Relaxed crystal structures

Sc4Te5S (C2/m), relaxed in r2SCAN+rVV10:
{"group": "C2/m", "cell": {"a": 17.528, "b": 3.977, "c": 8.124, "beta": 102.8}, "sites": [["Sc", "4i", 0.1618, 0, 0.5834], ["Sc", "4i", 0.4986, 0, 0.2582], ["Te", "2a", 0, 0, 0], ["Te", "4i", 0.3338, 0, 0.6741], ["Te", "4i", 0.3352, 0, 0.1658], ["S", "2c", 0, 0, 0.5]]}

Y4Te5S (C2/m), relaxed in r2SCAN+rVV10:
{"group": "C2/m", "cell": {"a": 18.575, "b": 4.239, "c": 8.49, "beta": 103.96}, "sites": [["Y", "4i", 0.1668, 0, 0.5932], ["Y", "4i", 0.4973, 0, 0.2548], ["Te", "2a", 0, 0, 0], ["Te", "4i", 0.3359, 0, 0.67], ["Te", "4i", 0.3344, 0, 0.1598], ["S", "2c", 0, 0, 0.5]]}

Sc4Se5S (C2/m), relaxed in r2SCAN+rVV10:
{"group": "C2/m", "cell": {"a": 16.551, "b": 3.8, "c": 7.676, "beta": 104.36}, "sites": [["Sc", "4i", 0.1725, 0, 0.6019], ["Sc", "4i", 0.4961, 0, 0.2435], ["Se", "2a", 0, 0, 0], ["Se", "4i", 0.3372, 0, 0.6556], ["Se", "4i", 0.3361, 0, 0.1671], ["S", "2c", 0, 0, 0.5]]}

Sc2Se3 (Fddd), no spin, relaxed in r2SCAN+rVV10:
{"group": "Fddd", "origin": 2, "cell": {"a": 10.82, "b": 7.676, "c": 22.958}, "sites": [["Sc", "16g", 0.125, 0.125, 0.042], ["Sc", "16g", 0.125, 0.125, 0.376], ["Se", "16f", 0.125, 0.3725, 0.125], ["Se", "32h", 0.3733, 0.1288, 0.043]]}

Sc2Te3 (Fddd), no spin, relaxed in r2SCAN+rVV10:
{"group": "Fddd", "origin": 2, "cell": {"a": 11.661, "b": 8.255, "c": 24.684}, "sites": [["Sc", "16g", 0.125, 0.125, 0.0428], ["Sc", "16g", 0.125, 0.125, 0.3746], ["Te", "16f", 0.125, 0.3779, 0.125], ["Te", "32h", 0.3751, 0.1253, 0.0419]]}

Y4Se5S (C2/m), relaxed in r2SCAN+rVV10:
{"group": "C2/m", "cell": {"a": 17.722, "b": 4.054, "c": 8.068, "beta": 106.68}, "sites": [["Y", "4i", 0.1785, 0, 0.6215], ["Y", "4i", 0.4958, 0, 0.2427], ["Se", "2a", 0, 0, 0], ["Se", "4i", 0.3389, 0, 0.6414], ["Se", "4i", 0.3355, 0, 0.1549], ["S", "2c", 0, 0, 0.5]]}

Y2Te3 (Fddd), no spin, relaxed in r2SCAN+rVV10:
{"group": "Fddd", "origin": 2, "cell": {"a": 12.255, "b": 8.682, "c": 26.016}, "sites": [["Y", "16g", 0.125, 0.125, 0.042], ["Y", "16g", 0.125, 0.125, 0.3755], ["Te", "16f", 0.125, 0.3774, 0.125], ["Te", "32h", 0.3757, 0.1258, 0.0419]]}
